Relaxed structures: AlP/GaAs on In0.25Al0.75P(001)

Each layer is strained to the substrate's lattice, and an alloy is one quasirandom cell.

A superlattice of the two layers (Al6As6Ga6P6), relaxed in r2SCAN:
24
Lattice="3.9379 0 0 0 3.9379 0 0 0 33.2235" pbc="T T T"
Al 0 0 0.67
P 1.969 0 2.009
Al 1.969 1.969 3.349
P 0 1.969 4.686
Al 0 0 6.024
P 1.969 0 7.362
Al 1.969 1.969 8.7
P 0 1.969 10.037
Al 0 0 11.376
P 1.969 0 12.713
Al 1.969 1.969 14.049
P 0 1.969 15.381
Ga 0 0 16.719
As 1.969 0 18.151
Ga 1.969 1.969 19.58
As 0 1.969 21.011
Ga 0 0 22.442
As 1.969 0 23.873
Ga 1.969 1.969 25.304
As 0 1.969 26.735
Ga 0 0 28.166
As 1.969 0 29.597
Ga 1.969 1.969 31.028
As 0 1.969 32.462
